Relaxed crystal structures

LaHfN2 (R-3m), relaxed in r2SCAN:
{"group": "R-3m", "cell": {"a": 3.343, "c": 17.75}, "sites": [["La", "3a", 0, 0, 0], ["Hf", "3b", 0, 0, 0.5], ["N", "6c", 0, 0, 0.2332]]}

YHfN2 (R-3m), relaxed in r2SCAN:
{"group": "R-3m", "cell": {"a": 3.297, "c": 16.414}, "sites": [["Y", "3a", 0, 0, 0], ["Hf", "3b", 0, 0, 0.5], ["N", "6c", 0, 0, 0.2418]]}

Y2HfN3 (P-3m1), relaxed in r2SCAN:
{"group": "P-3m1", "cell": {"a": 3.346, "c": 8.304}, "sites": [["Hf", "1a", 0, 0, 0], ["Y", "2d", "1/3", "2/3", 0.6694], ["N", "2d", "1/3", "2/3", 0.1469], ["N", "1b", 0, 0, 0.5]]}

CaHf2N3 (P-3m1), relaxed in r2SCAN:
{"group": "P-3m1", "cell": {"a": 3.245, "c": 8.198}, "sites": [["Ca", "1a", 0, 0, 0], ["Hf", "2d", "1/3", "2/3", 0.6626], ["N", "2d", "1/3", "2/3", 0.1957], ["N", "1b", 0, 0, 0.5]]}

BaLaHf2N4 (P4/nmm), relaxed in r2SCAN:
{"group": "P4/nmm", "origin": 2, "cell": {"a": 4.031, "c": 16.912}, "sites": [["Ba", "2c", 0.25, 0.25, 0.9247], ["La", "2c", 0.25, 0.25, 0.4345], ["Hf", "2c", 0.25, 0.25, 0.2107], ["Hf", "2c", 0.25, 0.25, 0.699], ["N", "2c", 0.25, 0.25, 0.0932], ["N", "2c", 0.25, 0.25, 0.5786], ["N", "4f", 0.75, 0.25, 0.2557]]}

SrHf2N3 (P-3m1), relaxed in r2SCAN:
{"group": "P-3m1", "cell": {"a": 3.279, "c": 8.547}, "sites": [["Sr", "1a", 0, 0, 0], ["Hf", "2d", "1/3", "2/3", 0.6573], ["N", "2d", "1/3", "2/3", 0.2122], ["N", "1b", 0, 0, 0.5]]}

YHfN2 (I41/amd), relaxed in r2SCAN:
{"group": "I4_1/amd", "origin": 1, "cell": {"a": 4.696, "c": 9.363}, "sites": [["Y", "4a", 0, 0, 0], ["Hf", "4b", 0, 0, 0.5], ["N", "8e", 0, 0, 0.2599]]}

AcHfN2 (R-3m), relaxed in r2SCAN:
{"group": "R-3m", "cell": {"a": 3.394, "c": 18.296}, "sites": [["Ac", "3a", 0, 0, 0], ["Hf", "3b", 0, 0, 0.5], ["N", "6c", 0, 0, 0.2304]]}

CaYHf2N4 (R-3m), relaxed in r2SCAN:
{"group": "R-3m", "cell": {"a": 3.286, "c": 33.187}, "sites": [["Ca", "3a", 0, 0, 0], ["Y", "3b", 0, 0, 0.5], ["Hf", "6c", 0, 0, 0.2501], ["N", "6c", 0, 0, 0.1213], ["N", "6c", 0, 0, 0.3816]]}

Y3Hf2N5 (R-3m), relaxed in r2SCAN:
{"group": "R-3m", "cell": {"a": 3.326, "c": 41.327}, "sites": [["Y", "3a", 0, 0, 0], ["Y", "6c", 0, 0, 0.2008], ["Hf", "6c", 0, 0, 0.3992], ["N", "6c", 0, 0, 0.0955], ["N", "6c", 0, 0, 0.2971], ["N", "3b", 0, 0, 0.5]]}

YThHfN3 (P3m1), relaxed in r2SCAN:
{"group": "P3m1", "cell": {"a": 3.374, "c": 8.662}, "sites": [["Hf", "1a", 0, 0, 0], ["N", "1b", "1/3", "2/3", 0.1467], ["Y", "1c", "2/3", "1/3", 0.321], ["N", "1a", 0, 0, 0.4786], ["Th", "1b", "1/3", "2/3", 0.6673], ["N", "1c", "2/3", "1/3", 0.8725]]}

Y3Hf2N5 (C2/m), relaxed in r2SCAN:
{"group": "C2/m", "cell": {"a": 11.163, "b": 3.325, "c": 8.186, "beta": 119.71}, "sites": [["Y", "2a", 0, 0, 0], ["Y", "4i", 0.5995, 0, 0.3979], ["Hf", "4i", 0.8001, 0, 0.1984], ["N", "2c", 0, 0, 0.5], ["N", "4i", 0.7904, 0, 0.7085], ["N", "4i", 0.6145, 0, 0.9058]]}

Y3Hf2N5 (P63/mmc), relaxed in r2SCAN:
{"group": "P6_3/mmc", "cell": {"a": 3.337, "c": 27.78}, "sites": [["Y", "2a", 0, 0, 0], ["Y", "4f", "1/3", "2/3", 0.6019], ["Hf", "4f", "1/3", "2/3", 0.1995], ["N", "4f", "1/3", "2/3", 0.0522], ["N", "4e", 0, 0, 0.1587], ["N", "2d", "1/3", "2/3", 0.75]]}

Y3Hf2N5 (C2/m), relaxed in r2SCAN:
{"group": "C2/m", "cell": {"a": 11.157, "b": 3.326, "c": 16.361, "beta": 119.65}, "sites": [["Y", "2a", 0, 0, 0], ["Y", "4i", 0.7999, 0, 0.1026], ["Hf", "4i", 0.5991, 0, 0.2024], ["Y", "4i", 0.4009, 0, 0.3035], ["Hf", "4i", 0.2003, 0, 0.4015], ["Y", "2c", 0, 0, 0.5], ["N", "4i", 0.4072, 0, 0.0583], ["N", "4i", 0.1925, 0, 0.1572], ["N", "4i", 0.0126, 0, 0.2541], ["N", "4i", 0.7862, 0, 0.3499], ["N", "4i", 0.6143, 0, 0.4529]]}
